Relaxed structures from a DFT study of an O vacancy near the interface of SiO2 on GaN(1-100)

They can include metastable forms and reference structures, such as a clean host or a free molecule. Learned potentials proposed many of the starting structures, and made any amorphous part.

A periodic cell (Ga80H4N80O69Si35, charge +1, net moment 1 μB), relaxed in HSE06:
268
Lattice="12.7344 0 0 0 10.3688 0 -0.7418 0.9081 25.2844" pbc="T T T"
N 10.893 4.701 0.418
Ga 10.906 2.726 0.605
N 4.577 4.833 0.616
Ga 1.396 8.041 0.619
N 10.855 9.886 0.647
N 1.469 10.031 0.603
Ga 1.406 2.79 0.693
N 7.713 4.606 0.703
N 1.397 4.742 0.674
Ga 10.932 7.929 0.656
Ga 7.741 8.004 0.709
Ga 4.597 2.873 0.806
Ga 4.555 8.053 0.813
N 4.628 10.008 0.831
N 7.701 9.972 0.912
Ga 7.736 2.688 0.953
Ga 12.523 0.234 1.504
Ga 12.486 5.419 1.48
N 12.513 2.184 1.575
Ga 9.341 5.358 1.556
Ga 2.97 5.473 1.597
N 9.347 7.305 1.631
N 12.55 7.372 1.586
Ga 9.351 0.206 1.731
Ga 2.991 0.278 1.699
N 2.986 2.229 1.684
N 9.407 2.151 1.731
Ga 6.167 5.418 1.661
N 2.925 7.415 1.672
N 6.16 7.36 1.691
Ga 6.152 0.261 1.845
N 6.115 2.2 1.835
Ga 12.513 2.817 3.42
N 2.975 4.805 3.434
N 9.35 4.768 3.421
N 12.506 4.781 3.351
Ga 12.532 8.001 3.428
N 12.53 9.966 3.375
Ga 2.97 2.848 3.507
Ga 9.374 2.815 3.528
N 6.154 4.794 3.495
Ga 2.944 8.018 3.506
Ga 6.16 7.992 3.531
Ga 9.353 7.965 3.472
N 9.354 9.922 3.528
N 2.969 9.976 3.501
Ga 6.151 2.844 3.612
N 6.151 9.942 3.613
Ga 1.354 5.423 4.342
Ga 1.355 0.243 4.373
Ga 10.966 0.217 4.384
N 1.359 2.2 4.378
N 7.777 2.18 4.449
N 10.965 2.174 4.412
Ga 4.548 5.436 4.405
Ga 7.77 5.415 4.395
Ga 10.948 5.413 4.351
N 1.357 7.374 4.411
N 4.541 7.381 4.426
N 7.766 7.359 4.422
N 10.96 7.363 4.39
Ga 4.542 0.241 4.462
Ga 7.773 0.22 4.457
N 4.539 2.196 4.458
Ga 1.364 2.83 6.218
Ga 10.943 2.823 6.239
N 1.365 4.787 6.194
N 4.561 4.79 6.24
N 7.764 4.779 6.234
N 10.938 4.78 6.202
Ga 1.371 8.012 6.25
Ga 10.957 8.002 6.235
N 1.368 9.968 6.213
N 10.953 9.956 6.224
Ga 4.554 2.836 6.274
Ga 7.769 2.824 6.272
Ga 4.547 8.011 6.268
Ga 7.761 8.003 6.26
N 4.547 9.962 6.275
N 7.761 9.954 6.278
N 2.951 2.191 7.145
Ga 2.953 5.427 7.137
Ga 12.518 5.421 7.149
N 6.164 2.189 7.163
N 9.359 2.186 7.183
N 12.522 2.187 7.156
Ga 6.167 5.42 7.151
Ga 9.359 5.414 7.155
N -0.199 7.373 7.204
N 2.952 7.379 7.2
N 6.15 7.371 7.166
N 9.368 7.366 7.158
Ga -0.206 10.6 7.156
Ga 2.948 10.604 7.16
Ga 6.152 10.6 7.161
Ga 9.365 10.598 7.157
Ga -0.223 2.833 8.979
Ga 2.962 2.833 8.964
Ga 6.169 2.834 8.989
Ga 9.345 2.828 9.019
N -0.222 4.79 8.996
N 2.957 4.791 8.972
N 6.174 4.787 8.993
N 9.355 4.778 9
Ga 6.146 8.009 9.001
Ga 9.371 8.01 8.987
N -0.206 9.961 8.989
N 2.955 9.966 8.99
N 6.146 9.959 8.984
N 9.355 9.965 8.99
Ga -0.183 8.012 9.054
Ga 2.956 8.021 9.052
N 1.371 2.176 9.858
N 4.568 2.181 9.862
N 7.743 2.204 9.95
N 10.936 2.198 9.941
Ga 4.563 5.434 9.873
Ga 7.77 5.399 9.936
Ga 1.372 5.453 9.902
N 7.765 7.352 9.861
Ga 1.377 10.58 9.928
Ga 4.551 10.589 9.9
Ga 7.739 10.616 9.871
Ga 10.945 10.605 9.906
Ga 10.926 5.409 9.956
N 4.551 7.385 9.973
N 10.953 7.363 9.956
N 1.399 7.398 10.076
Ga 1.382 2.873 11.629
Ga 7.772 8.024 11.644
Ga 4.559 2.843 11.656
N 1.364 4.837 11.714
N 4.569 4.799 11.681
N 4.53 9.956 11.722
N 7.722 9.969 11.672
N 10.946 9.952 11.724
Ga 7.719 2.827 11.806
Ga 10.941 2.848 11.773
N 7.789 4.769 11.801
N 10.9 4.798 11.82
Ga 4.58 8.021 11.826
Ga 10.951 8.004 11.774
N 1.379 9.937 11.755
Ga 1.404 8.019 11.998
N 2.957 2.235 12.516
N 9.34 2.141 12.637
N -0.159 2.156 12.609
Ga 2.986 5.407 12.643
N 6.247 7.323 12.61
Ga 9.324 10.576 12.589
N 6.095 2.131 12.718
Ga -0.21 5.384 12.737
Ga 6.151 5.362 12.658
N 9.316 7.41 12.657
Ga 6.134 10.536 12.653
Ga -0.206 10.551 12.687
Ga 2.958 10.621 12.701
Ga 9.332 5.429 12.832
N -0.242 7.336 12.915
N 3.101 7.374 13.08
H 9.37 2.415 13.619
Si 0.057 2.793 14.222
Si 2.909 2.87 14.154
O -0.159 4.372 14.246
O 6.031 4.384 14.197
O 2.922 4.455 14.155
Si 6.367 7.962 14.246
O 6.089 9.532 14.183
O 9.161 9.769 14.188
H 2.857 10.306 14.185
Si 5.767 2.818 14.319
Si 9.208 8.177 14.254
O -0.259 9.634 14.272
Si 12.132 8.094 14.514
O 9.354 5.006 14.633
O 1.517 2.321 14.773
O 4.282 2.353 14.824
Si 3.623 7.501 14.831
O 5.193 7.086 14.944
O 7.818 7.605 14.895
O 10.593 7.741 14.94
O 11.651 2.011 15.054
O 6.67 2.09 15.426
O 3.682 8.946 15.629
O 2.796 6.509 15.798
O 0.138 7.444 15.79
Si 9.293 4.714 16.207
Si 11.427 2.408 16.591
O 7.88 4.036 16.636
O 10.411 3.63 16.658
Si 7.321 2.558 16.803
O 8.361 1.383 17.068
O 0.105 2.812 17.248
Si 3.835 9.199 17.219
O 9.45 5.908 17.289
O 10.908 1.119 17.411
Si 2.751 6.463 17.417
Si 0.039 7.594 17.404
O 2.726 10.31 17.587
O 0.333 9.153 17.709
O 1.228 6.621 17.94
O 3.63 7.745 17.914
O 5.221 9.738 17.982
Si 9.485 1.067 18.147
O 6.348 2.595 18.117
O 3.391 5.123 18.062
O 11.405 7.26 18.176
Si 1.425 10.001 18.508
Si 10.024 6.559 18.643
O 9.241 9.977 18.713
Si 0.449 2.53 18.797
O 0.82 0.992 19.075
O 1.681 3.444 19.161
O 8.846 7.542 19.208
O 9.42 2.183 19.321
Si 3.064 4.162 19.321
O 4.194 2.994 19.474
Si 5.574 9.953 19.539
Si 5.715 2.58 19.559
O 11.942 2.974 19.705
O 1.967 9.057 19.686
Si 8.629 9.006 19.816
O 10.373 5.627 19.939
O 7.007 9.391 19.983
Si 10.621 2.394 20.404
O 4.342 9.85 20.559
O 2.988 4.97 20.698
O 6.485 3.206 20.817
O 10.972 0.929 20.943
Si 2.998 8.892 20.89
O 3.695 7.459 20.982
O 8.15 5.225 21.165
O 5.474 5.603 21.152
O 9.435 9.187 21.206
Si 9.764 5.061 21.337
O 10.116 3.486 21.466
Si 3.929 5.97 21.514
Si 6.711 4.66 21.593
O 12.077 8.997 21.78
Si 10.755 9.951 21.802
O 2.08 9.154 22.162
O 10.341 5.752 22.708
Si 0.591 9.295 22.811
O 3.49 5.835 23.067
O 0.334 10.879 23.119
O 6.686 4.631 23.2
O 10.544 10.458 23.305
O 2.641 0.897 23.848
O 8.216 11.029 23.83
O 8.268 6.565 23.921
O 5.435 11.071 23.888
Si 9.873 6.454 24.111
O 5.636 6.792 24.09
O 0.562 8.428 24.159
Si 9.744 1.04 24.3
Si 1.108 1.291 24.275
Si 6.9 5.833 24.266
O 10.076 2.603 24.371
O 0.797 2.851 24.371
Si 4.047 6.624 24.365
O 10.416 7.922 24.364
Si 4.04 1.3 24.515
O 4.089 2.893 24.546
O 3.504 8.106 24.518
H 7.037 8.706 24.479
Si 6.869 1.152 24.561
O 6.967 2.722 24.678
H 0.684 5.985 24.994

A periodic cell (Ga80H4N80O69Si35), relaxed in HSE06:
268
Lattice="12.7344 0 0 0 10.3688 0 -0.7418 0.9081 25.2844" pbc="T T T"
N 10.888 4.691 0.413
Ga 10.902 2.718 0.598
N 4.57 4.822 0.612
Ga 10.929 7.919 0.646
Ga 1.394 8.031 0.603
N 10.856 9.876 0.644
N 1.467 10.022 0.603
Ga 1.405 2.781 0.687
N 7.707 4.591 0.693
N 1.393 4.734 0.67
Ga 7.738 7.993 0.702
Ga 4.595 2.865 0.801
Ga 4.553 8.04 0.805
N 4.626 9.997 0.833
Ga 7.733 2.679 0.947
N 7.701 9.959 0.915
Ga 12.522 0.226 1.496
Ga 9.333 5.347 1.54
Ga 12.479 5.411 1.468
N 12.511 2.177 1.574
Ga 6.165 5.408 1.644
Ga 2.969 5.466 1.588
N 9.344 7.295 1.628
N 12.548 7.364 1.582
Ga 9.351 0.197 1.723
Ga 2.99 0.269 1.693
N 9.406 2.142 1.731
N 2.984 2.221 1.683
N 2.92 7.408 1.671
N 6.157 7.35 1.689
Ga 6.151 0.252 1.84
N 6.113 2.191 1.835
N 12.504 4.777 3.348
Ga 12.512 2.813 3.414
N 2.973 4.801 3.431
N 9.348 4.764 3.416
Ga 12.532 7.996 3.42
N 12.53 9.962 3.374
Ga 2.969 2.844 3.502
Ga 9.373 2.811 3.523
N 6.152 4.79 3.489
Ga 2.942 8.014 3.5
Ga 6.159 7.986 3.525
Ga 9.352 7.959 3.465
N 9.355 9.918 3.526
N 2.968 9.972 3.5
Ga 6.15 2.841 3.608
N 6.15 9.937 3.613
Ga 1.353 5.42 4.337
Ga 10.945 5.41 4.344
Ga 1.354 0.241 4.37
Ga 10.965 0.214 4.38
N 1.358 2.198 4.378
N 7.776 2.178 4.449
N 10.964 2.172 4.412
Ga 4.548 5.433 4.399
Ga 7.768 5.411 4.388
N 1.356 7.372 4.41
N 4.54 7.378 4.425
N 7.765 7.356 4.421
N 10.959 7.36 4.388
Ga 4.541 0.238 4.458
Ga 7.773 0.217 4.454
N 4.538 2.193 4.458
Ga 1.365 2.831 6.217
Ga 10.943 2.824 6.237
N 1.365 4.788 6.191
N 4.561 4.791 6.238
N 7.764 4.78 6.231
N 10.939 4.781 6.199
Ga 1.371 8.012 6.248
Ga 10.958 8.002 6.232
N 1.369 9.969 6.212
N 10.954 9.957 6.223
Ga 4.555 2.836 6.273
Ga 7.769 2.825 6.271
Ga 4.547 8.011 6.266
Ga 7.761 8.002 6.258
N 4.547 9.963 6.275
N 7.762 9.955 6.277
N 2.952 2.193 7.146
Ga 2.954 5.429 7.137
Ga 12.519 5.423 7.147
N 6.164 2.192 7.165
N 9.359 2.188 7.183
N 12.522 2.189 7.156
Ga 6.167 5.422 7.151
Ga 9.359 5.416 7.154
N -0.198 7.376 7.203
N 2.953 7.382 7.2
N 6.15 7.373 7.166
N 9.368 7.369 7.157
Ga -0.204 10.602 7.156
Ga 2.949 10.606 7.161
Ga 6.153 10.602 7.161
Ga 9.366 10.6 7.156
Ga -0.221 2.837 8.98
Ga 2.965 2.837 8.968
Ga 6.169 2.838 8.993
Ga 9.345 2.832 9.021
N -0.22 4.795 8.994
N 2.959 4.796 8.971
N 6.174 4.792 8.993
N 9.356 4.783 8.998
Ga 6.146 8.013 9.004
Ga 9.374 8.014 8.988
N -0.203 9.966 8.989
N 2.957 9.971 8.991
N 6.148 9.964 8.983
N 9.357 9.97 8.988
Ga -0.179 8.017 9.057
Ga 2.958 8.025 9.056
N 1.373 2.182 9.859
N 4.57 2.188 9.868
N 10.937 2.203 9.94
Ga 4.563 5.44 9.878
Ga 7.772 5.404 9.94
Ga 1.375 5.46 9.905
N 7.768 7.357 9.86
Ga 1.38 10.584 9.934
Ga 4.553 10.595 9.905
Ga 7.741 10.622 9.872
Ga 10.948 10.61 9.908
N 7.744 2.21 9.952
Ga 10.929 5.415 9.956
N 4.553 7.391 9.976
N 10.956 7.369 9.957
N 1.402 7.405 10.079
Ga 1.384 2.881 11.633
Ga 7.776 8.031 11.645
Ga 4.562 2.849 11.67
N 1.369 4.845 11.715
N 4.568 4.806 11.684
N 4.534 9.963 11.724
N 7.726 9.977 11.669
N 10.951 9.959 11.723
Ga 7.718 2.833 11.816
Ga 10.943 2.856 11.775
N 7.791 4.775 11.801
N 10.904 4.805 11.816
Ga 4.58 8.027 11.839
Ga 10.96 8.01 11.78
N 1.383 9.944 11.758
Ga 1.415 8.025 12.015
N 2.956 2.238 12.516
N 9.343 2.147 12.638
N -0.159 2.163 12.606
N 6.253 7.329 12.605
Ga 9.327 10.583 12.589
N 6.099 2.137 12.73
Ga -0.206 5.393 12.738
Ga 2.99 5.423 12.658
Ga 6.152 5.37 12.663
N 9.322 7.42 12.653
Ga 6.138 10.545 12.659
Ga -0.202 10.559 12.692
Ga 2.962 10.625 12.711
Ga 9.337 5.438 12.837
N -0.236 7.344 12.921
N 3.106 7.387 13.093
H 9.376 2.417 13.621
Si 0.049 2.799 14.226
Si 2.902 2.873 14.158
O -0.151 4.38 14.24
O 6.018 4.391 14.192
O 2.906 4.458 14.158
Si 6.372 7.964 14.248
O 6.101 9.533 14.176
O 9.163 9.774 14.184
H 2.872 10.29 14.192
Si 5.767 2.825 14.344
Si 9.213 8.183 14.254
O -0.249 9.639 14.272
Si 12.142 8.1 14.53
O 9.384 5.033 14.626
O 1.509 2.315 14.764
O 4.274 2.355 14.817
O 5.204 7.077 14.931
Si 3.638 7.523 14.873
O 7.825 7.606 14.888
O 10.599 7.752 14.936
O 11.628 2.029 15.041
O 6.652 2.117 15.463
O 3.737 8.958 15.662
O 2.809 6.52 15.819
O 0.139 7.452 15.805
Si 9.298 4.738 16.207
Si 11.412 2.418 16.588
O 7.886 4.063 16.59
O 10.429 3.666 16.657
Si 7.285 2.609 16.858
O 8.337 1.428 17.09
O 0.106 2.793 17.223
O 9.439 5.942 17.28
Si 3.879 9.229 17.273
O 10.881 1.128 17.386
Si 0.043 7.592 17.43
Si 2.777 6.471 17.45
O 2.699 10.298 17.564
O 0.312 9.153 17.733
O 1.242 6.627 17.949
O 3.649 7.755 17.931
O 5.203 9.817 18.03
Si 9.467 1.077 18.148
O 3.423 5.128 18.072
O 6.353 2.722 18.157
O 11.404 7.245 18.188
Si 1.428 9.997 18.515
Si 9.997 6.585 18.65
O 9.25 9.981 18.702
Si 0.473 2.535 18.775
O 0.825 0.996 19.071
O 1.697 3.466 19.099
O 8.829 7.571 19.215
O 9.444 2.186 19.33
Si 3.122 4.111 19.307
O 4.192 2.922 19.458
Si 5.694 2.326 19.584
Si 5.586 10.255 19.59
O 11.966 2.982 19.684
O 1.968 9.057 19.692
Si 8.567 9.047 19.811
O 10.333 5.628 19.934
O 6.993 9.473 19.983
Si 10.656 2.392 20.395
O 4.336 9.861 20.589
O 3.003 4.918 20.692
O 11.014 0.933 20.947
O 6.413 3.118 20.85
Si 3.036 8.9 20.878
O 3.664 7.431 20.983
O 8.125 5.136 21.166
O 5.476 5.584 21.163
O 9.426 9.212 21.19
Si 9.737 5.034 21.323
O 10.163 3.478 21.47
Si 3.927 5.944 21.491
Si 6.67 4.564 21.565
O 12.073 8.984 21.777
Si 10.754 9.948 21.78
O 2.086 9.141 22.154
O 10.314 5.74 22.697
Si 0.602 9.279 22.788
O 3.487 5.813 23.059
O 0.335 10.862 23.118
O 6.667 4.605 23.193
O 10.547 10.449 23.295
O 8.219 11.008 23.837
O 2.64 0.885 23.855
O 8.253 6.559 23.929
O 5.435 11.052 23.898
Si 9.858 6.443 24.094
O 5.63 6.786 24.104
Si 6.886 5.808 24.239
O 0.558 8.418 24.15
Si 9.747 1.026 24.288
Si 1.105 1.277 24.267
Si 4.038 6.609 24.345
O 10.075 2.59 24.373
O 0.794 2.838 24.371
O 10.41 7.906 24.362
Si 4.041 1.287 24.511
O 4.093 2.879 24.549
O 3.491 8.088 24.521
H 7.032 8.7 24.473
Si 6.87 1.136 24.558
O 6.974 2.703 24.682
H 0.682 5.976 24.989
